Relaxed surfaces of Cu4ZrS4 (I-42m)

Miller indices refer to the conventional cell with roughly a = 5.5 Å, c = 10.9 Å. A slab's termination, or an adsorbate's site, needn't be the most stable one. Unless it was free, the lattice is the bulk crystal's, which may come from another functional.

A (114) slab (20 Cu, 20 S and 5 Zr atoms), relaxed in r2SCAN with the first 15 atoms held:
45
Lattice="8.0612 0 0 4.0306 9.5547 0 0 0 25.8346" pbc="T T F"
S 1.985 1.408 11.827
S 6.076 1.408 11.827
Cu 2.015 3.807 11.843
Cu 6.046 3.807 11.843
Cu 6.046 8.584 11.843
Cu 10.077 8.584 11.843
Zr 4.031 2.106 12.925
S 4.031 4.531 12.925
S 8.061 4.48 12.957
Cu 2.015 0.406 14.007
Cu 6.046 0.406 14.007
Cu 6.046 5.183 14.007
Cu 10.077 5.183 14.007
S 6.076 7.562 13.991
S 10.046 7.562 13.991
S 10.097 8.049 7.542
S 6.022 8.052 7.533
S 4.033 2.31 7.676
Cu 2.769 0.526 7.787
Cu 5.29 0.522 7.792
S 8.066 1.963 8.493
Zr 4.03 9.128 8.528
Cu 6.003 2.745 8.639
Cu 2.065 2.751 8.634
Cu 8.056 8.056 8.7
Cu 5.642 6.93 9.509
Cu 10.484 6.93 9.518
S 2.023 4.739 9.76
S 6.04 4.739 9.759
Zr 8.061 5.61 10.739
S 4.035 8.058 10.76
S 8.062 8.036 10.941
S 8.053 1.024 15.127
S 4.098 1.293 15.211
Cu 4.022 3.748 15.312
Zr 4.01 8.188 15.321
Zr 8.069 5.97 15.489
Cu 7.415 8.74 15.62
Cu 8.052 3.129 15.907
S 1.899 4.418 16.187
S 6.153 4.428 16.181
Cu 10.16 6.489 17.227
Cu 5.981 6.497 17.258
S 8.059 7.523 17.386
S 4.03 7.474 17.639

A (105) slab (48 Cu, 48 S and 12 Zr atoms), relaxed in r2SCAN with the first 40 atoms held:
108
Lattice="5.7001 0 0 0 30.2907 0 0 0 26.5827" pbc="T T F"
Cu 0 4.419 11.361
Zr 2.85 4.419 11.361
Zr 0 19.564 11.361
Cu 2.85 19.564 11.361
S 1.446 15.121 11.577
S 4.296 30.266 11.577
Cu 0 10.651 11.844
Cu 2.85 25.796 11.844
S 1.404 6.22 12.095
S 4.254 21.366 12.095
Cu 2.85 1.737 12.326
Cu 0 16.882 12.326
S 4.254 12.399 12.557
S 1.404 27.545 12.557
Cu 2.85 7.969 12.809
Cu 0 23.114 12.809
S 4.296 3.499 13.075
S 1.446 18.644 13.075
Zr 0 14.201 13.291
Cu 2.85 14.201 13.291
Cu 0 29.346 13.291
Zr 2.85 29.346 13.291
S 1.446 9.758 13.508
S 4.296 24.903 13.508
Cu 0 5.287 13.774
Cu 2.85 20.433 13.774
S 1.404 0.857 14.026
S 4.254 16.002 14.026
Cu 0 11.519 14.257
Cu 2.85 26.664 14.257
S 4.254 7.036 14.487
S 1.404 22.181 14.487
Cu 2.85 2.606 14.739
Cu 0 17.751 14.739
S 1.446 13.281 15.005
S 4.296 28.426 15.005
Zr 0 8.837 15.222
Cu 2.85 8.837 15.222
Cu 0 23.983 15.222
Zr 2.85 23.983 15.222
S 1.552 25.45 7.467
S 4.255 10.426 7.608
S 4.309 1.548 7.752
S 1.416 16.413 8.031
Cu 1.375 27.444 8.214
Cu 2.738 0.3 8.436
S 1.725 7.777 8.603
Cu 5.695 9.143 8.617
S 4.566 23.228 8.593
Cu 3.218 25.06 8.859
Cu 5.238 11.837 9.013
S 4.297 13.972 8.976
Cu 1.311 18.348 8.96
Cu 3.182 2.782 9.141
S 1.13 29.376 9.053
Cu 5.016 0.333 9.46
S 4.351 4.943 9.54
Zr 2.874 9.766 9.472
Zr 0.266 25.061 9.485
Cu 0.218 15.329 9.597
S 1.537 20.396 9.635
Zr 2.982 15.832 9.766
Cu 3.512 6.985 9.891
Cu 0.272 22.238 10.087
S 1.383 11.594 10.233
S 4.204 26.641 10.2
Cu 0.424 7.505 10.465
Cu 0.32 27.946 10.54
S 1.487 2.597 10.637
Cu 3.205 12.849 10.598
Cu 3.501 22.914 10.553
S 4.241 17.755 10.683
S 4.336 8.754 11.198
S 1.551 23.856 11.264
S 4.401 19.691 15.319
S 1.486 4.503 15.384
S 4.337 10.659 15.946
S 1.391 25.792 15.899
Cu 0.355 0.407 15.985
Cu 3.17 15.6 16.043
Cu 0.651 20.633 16.029
Cu 3.274 5.751 16.118
S 4.233 1.663 16.35
S 1.354 16.906 16.382
Cu 3.122 21.309 16.496
Cu 0.662 6.271 16.691
Zr 0.132 27.715 16.817
S 4.387 23.151 16.947
S 1.501 8.313 17.043
Cu 3.068 28.218 16.986
Zr 0.024 3.49 17.11
Cu 2.166 12.923 17.123
Zr 3.116 18.486 17.097
Cu 0.332 10.475 17.442
S 3.98 14.171 17.529
Cu 2.388 1.419 17.57
Cu 4.161 25.199 17.622
S 1.447 29.575 17.607
Cu 0.368 18.487 17.724
Cu 2.845 4.113 17.965
S 4.575 5.479 17.979
S 1.716 20.318 17.989
Cu 5.588 12.956 18.147
Cu 4.225 16.103 18.368
S 4.266 27.133 18.552
S 1.459 11.708 18.83
S 1.405 2.83 18.975
S 4.402 18.097 19.116
